Relaxed structures: I4/mmm HfH2(101) on Fm-3m TiC(100)

9 cells of HfH2(101) on 9 of TiC(100), with [1-5-1] along [011]; the film is strained by +3.1% and −4.7% in the plane and +1.4% along its normal. The learned potential PET-MAD placed the film on the substrate, for up to three pairs of terminations. DFT then relaxed up to 6 Å on each side of the interface, with the rest of the substrate held and the rest of the film rigid, and the same atoms of each slab alone.

The interface (54 C, 72 H, 36 Hf and 54 Ti atoms), relaxed in r2SCAN+rVV10:
216
Lattice="-9.1767 0 0 -3.0589 -9.1767 0 0 0 35.84" pbc="T T F"
C -9.178 -6.118 6.756
C -6.119 -6.118 6.756
C -3.06 -6.118 6.756
C -9.178 -3.059 6.756
C -6.119 -3.059 6.756
C -3.06 -3.059 6.756
C -6.119 0 6.756
C -3.06 0 6.756
C -0.001 0 6.756
Ti -10.708 -7.647 6.857
Ti -7.649 -7.647 6.857
Ti -4.59 -7.647 6.857
Ti -7.649 -4.588 6.857
Ti -4.59 -4.588 6.857
Ti -1.531 -4.588 6.857
Ti -7.649 -1.529 6.857
Ti -4.59 -1.529 6.857
Ti -1.531 -1.529 6.857
Ti -9.178 -9.175 8.946
Ti -6.119 -9.175 8.946
Ti -3.06 -9.175 8.946
C -10.708 -7.648 8.93
C -7.649 -7.648 8.93
C -4.59 -7.648 8.93
Ti -9.178 -6.116 8.946
Ti -6.119 -6.116 8.946
Ti -3.06 -6.116 8.946
C -7.649 -4.589 8.93
C -4.59 -4.589 8.93
C -1.531 -4.589 8.93
Ti -9.178 -3.057 8.946
Ti -6.119 -3.057 8.946
Ti -3.06 -3.057 8.946
C -7.649 -1.53 8.93
C -4.59 -1.53 8.93
C -1.531 -1.53 8.93
Ti -10.707 -7.645 11.091
Ti -7.648 -7.645 11.091
Ti -4.589 -7.645 11.091
C -9.177 -6.119 11.083
C -6.118 -6.119 11.083
C -3.059 -6.119 11.083
Ti -7.648 -4.586 11.091
Ti -4.589 -4.586 11.091
Ti -1.53 -4.586 11.091
C -9.177 -3.06 11.083
C -6.118 -3.06 11.083
C -3.059 -3.06 11.083
Ti -7.648 -1.527 11.091
Ti -4.589 -1.527 11.091
Ti -1.53 -1.527 11.091
C -6.118 -0.001 11.083
C -3.059 -0.001 11.083
C 0 -0.001 11.083
Ti -9.179 -9.167 13.231
Ti -6.123 -9.168 13.229
Ti -3.06 -9.17 13.229
Ti -9.177 -6.115 13.247
Ti -6.12 -6.117 13.243
Ti -3.058 -6.117 13.243
Ti -9.175 -3.069 13.234
Ti -6.117 -3.067 13.233
Ti -3.054 -3.067 13.232
C -10.708 -7.651 13.255
C -4.593 -7.651 13.253
C -7.652 -7.649 13.258
C -10.702 -4.586 13.255
C -7.645 -4.584 13.257
C -4.586 -4.586 13.254
C -7.647 -1.528 13.269
C -4.59 -1.527 13.269
C -1.53 -1.53 13.268
Ti -4.59 -1.528 15.342
Ti -1.532 -1.532 15.346
Ti -10.711 -7.641 15.386
Ti -7.664 -7.639 15.387
Ti -4.601 -7.646 15.376
C -9.176 -6.116 15.421
C -6.121 -6.114 15.414
C -3.058 -6.122 15.406
Ti -10.693 -4.596 15.391
Ti -7.637 -4.592 15.392
Ti -4.578 -4.593 15.38
C -3.049 -3.05 15.425
C -9.163 -3.042 15.429
C -6.103 -3.042 15.422
Ti -7.643 -1.53 15.352
C -6.126 -0.008 15.445
C -3.074 -0.015 15.424
C -0.01 -0.012 15.423
Ti -6.177 -9.153 17.46
Ti -3.087 -9.156 17.462
Ti -9.213 -9.139 17.506
Ti -9.175 -6.104 17.502
Ti -6.125 -6.107 17.478
Ti -3.051 -6.131 17.468
Ti -9.143 -3.078 17.472
Ti -6.071 -3.077 17.472
Ti -3.014 -3.101 17.465
C -10.752 -7.652 17.616
C -4.651 -7.676 17.59
C -10.647 -4.579 17.631
C -7.591 -4.564 17.639
C -4.53 -4.596 17.613
C -7.69 -7.636 17.654
C -7.648 -1.522 17.918
C -1.535 -1.536 17.944
C -4.589 -1.54 17.991
H -6.351 -8.88 19.38
H -3.425 -6.496 19.355
H -9.505 -6.328 19.445
H -5.98 -5.954 19.442
H -2.913 -3.528 19.387
H -9.001 -3.315 19.418
H -5.887 -3.322 19.353
Hf -4.776 -7.838 19.796
Hf -10.993 -7.622 19.877
Hf -7.889 -7.555 19.892
Hf -4.337 -4.756 19.862
Hf -10.43 -4.558 19.918
Hf -7.365 -4.407 19.91
Hf -3.103 -1.661 19.927
Hf -9.19 -1.417 19.94
Hf -6.075 -1.422 19.97
H -7.64 -0.305 20.22
H -1.678 -0.512 20.425
H -4.646 -2.947 20.706
H -1.512 -2.644 20.744
H -3.295 -8.63 20.821
H -2.552 -5.761 20.768
H -7.607 -2.339 20.782
H -4.434 -0.466 20.781
H -9.414 -8.109 20.91
H -6.258 -7.225 20.882
H -8.799 -5.148 20.908
H -4.591 -5.412 21.902
H -3.434 -2.267 22.011
H -11.319 -7.562 22.119
H -8.04 -6.664 22.067
H -10.409 -4.491 22.088
H -7.06 -3.645 22.077
H -9.332 -1.425 22.064
H -6.049 -0.549 22.108
H -5.534 -8.546 22.175
Hf -5.073 -3.627 22.639
Hf -6.08 -6.744 22.699
Hf -2.692 -5.739 22.736
Hf -3.647 -8.794 22.824
Hf -8.502 -4.867 22.806
Hf -1.66 -2.689 22.81
Hf -7.45 -1.831 22.822
Hf -4.052 -0.593 22.783
Hf -9.461 -7.879 22.852
H -10.941 -9.119 23.496
H -7.535 -7.977 23.541
H -4.179 -6.954 23.479
H -9.999 -6.032 23.511
H -6.529 -4.944 23.502
H -3.171 -3.901 23.479
H -8.955 -3.001 23.515
H -5.514 -1.882 23.526
H -2.118 -0.853 23.515
H -3.736 -8.644 24.837
H -9.514 -7.625 24.837
H -6.115 -6.605 24.837
H -2.716 -5.585 24.837
H -8.495 -4.566 24.837
H -5.096 -3.546 24.837
H -1.697 -2.526 24.837
H -7.475 -1.507 24.837
H -4.076 -0.487 24.837
Hf -11.002 -8.864 25.53
Hf -7.603 -7.844 25.53
Hf -4.205 -6.825 25.53
Hf -9.982 -5.805 25.53
Hf -6.584 -4.785 25.53
Hf -3.185 -3.766 25.53
Hf -8.963 -2.746 25.53
Hf -5.564 -1.727 25.53
Hf -2.165 -0.707 25.53
H -9.09 -9.081 26.279
H -5.691 -8.061 26.279
H -11.469 -7.042 26.279
H -8.07 -6.022 26.279
H -4.672 -5.003 26.279
H -10.45 -3.983 26.279
H -7.051 -2.963 26.279
H -3.652 -1.944 26.279
H -9.43 -0.924 26.279
H -11.042 -8.678 27.606
H -7.643 -7.659 27.606
H -4.244 -6.639 27.606
H -10.022 -5.619 27.606
H -6.623 -4.6 27.606
H -3.224 -3.58 27.606
H -9.002 -2.56 27.606
H -5.604 -1.541 27.606
H -2.205 -0.521 27.606
Hf -9.132 -8.877 28.305
Hf -5.733 -7.857 28.305
Hf -2.334 -6.838 28.305
Hf -8.112 -5.818 28.305
Hf -4.713 -4.798 28.305
Hf -1.315 -3.779 28.305
Hf -7.093 -2.759 28.305
Hf -3.694 -1.74 28.305
Hf -0.295 -0.72 28.305
H -7.221 -9.134 29.14
H -3.822 -8.114 29.14
H -9.6 -7.095 29.14
H -6.201 -6.075 29.14
H -2.802 -5.055 29.14
H -8.58 -4.036 29.14
H -5.181 -3.016 29.14
H -1.783 -1.996 29.14
H -7.561 -0.977 29.14

The strained slab of I4/mmm HfH2(101) alone (72 H and 36 Hf atoms), relaxed in r2SCAN+rVV10:
108
Lattice="-9.1767 0 0 -3.0589 -9.1767 0 0 0 23.04" pbc="T T F"
H -7.469 -8.701 6.559
H -4.07 -7.681 6.559
H -9.848 -6.662 6.559
H -6.449 -5.642 6.559
H -3.051 -4.622 6.559
H -8.829 -3.603 6.559
H -5.43 -2.583 6.559
H -2.031 -1.563 6.559
H -7.809 -0.544 6.559
Hf -5.543 -8.976 7.457
Hf -11.321 -7.957 7.457
Hf -7.922 -6.937 7.457
Hf -4.523 -5.918 7.457
Hf -10.301 -4.898 7.457
Hf -6.902 -3.878 7.457
Hf -3.504 -2.859 7.457
Hf -9.282 -1.839 7.457
Hf -5.883 -0.819 7.457
H -3.633 -9.17 8.093
H -9.411 -8.15 8.093
H -6.012 -7.13 8.093
H -2.613 -6.111 8.093
H -8.391 -5.091 8.093
H -4.993 -4.072 8.093
H -1.594 -3.052 8.093
H -7.372 -2.032 8.093
H -3.973 -1.013 8.093
H -5.586 -8.735 9.422
H -11.364 -7.715 9.422
H -7.965 -6.696 9.422
H -4.566 -5.676 9.422
H -10.344 -4.656 9.422
H -6.945 -3.637 9.422
H -3.546 -2.617 9.422
H -9.324 -1.597 9.422
H -5.925 -0.578 9.422
Hf -3.674 -8.927 10.162
Hf -9.452 -7.907 10.162
Hf -6.053 -6.887 10.162
Hf -2.654 -5.867 10.162
Hf -8.432 -4.848 10.162
Hf -5.033 -3.828 10.162
Hf -1.635 -2.809 10.162
Hf -7.412 -1.789 10.162
Hf -4.014 -0.769 10.162
H -10.934 -9.135 10.863
H -7.535 -8.115 10.863
H -4.137 -7.095 10.863
H -9.915 -6.076 10.863
H -6.516 -5.056 10.863
H -3.117 -4.037 10.863
H -8.895 -3.017 10.863
H -5.496 -1.997 10.863
H -2.097 -0.978 10.863
H -3.71 -8.685 12.182
H -9.488 -7.665 12.182
H -6.089 -6.645 12.182
H -2.69 -5.626 12.182
H -8.468 -4.606 12.182
H -5.07 -3.587 12.182
H -1.671 -2.567 12.182
H -7.449 -1.547 12.182
H -4.05 -0.528 12.182
Hf -10.976 -8.904 12.876
Hf -7.577 -7.885 12.876
Hf -4.178 -6.865 12.876
Hf -9.956 -5.846 12.876
Hf -6.558 -4.826 12.876
Hf -3.159 -3.806 12.876
Hf -8.937 -2.787 12.876
Hf -5.538 -1.767 12.876
Hf -2.139 -0.747 12.876
H -9.064 -9.121 13.625
H -5.665 -8.102 13.625
H -11.443 -7.082 13.625
H -8.044 -6.062 13.625
H -4.646 -5.043 13.625
H -10.424 -4.023 13.625
H -7.025 -3.004 13.625
H -3.626 -1.984 13.625
H -9.404 -0.964 13.625
H -11.016 -8.719 14.951
H -7.617 -7.699 14.951
H -4.218 -6.679 14.951
H -9.996 -5.66 14.951
H -6.597 -4.64 14.951
H -3.198 -3.62 14.951
H -8.976 -2.601 14.951
H -5.577 -1.581 14.951
H -2.179 -0.561 14.951
Hf -9.106 -8.917 15.65
Hf -5.707 -7.898 15.65
Hf -2.308 -6.878 15.65
Hf -8.086 -5.859 15.65
Hf -4.687 -4.839 15.65
Hf -1.289 -3.819 15.65
Hf -7.066 -2.8 15.65
Hf -3.668 -1.78 15.65
Hf -0.269 -0.76 15.65
H -7.195 -9.174 16.485
H -3.796 -8.155 16.485
H -9.574 -7.135 16.485
H -6.175 -6.115 16.485
H -2.776 -5.096 16.485
H -8.554 -4.076 16.485
H -5.155 -3.057 16.485
H -1.757 -2.037 16.485
H -7.535 -1.017 16.485
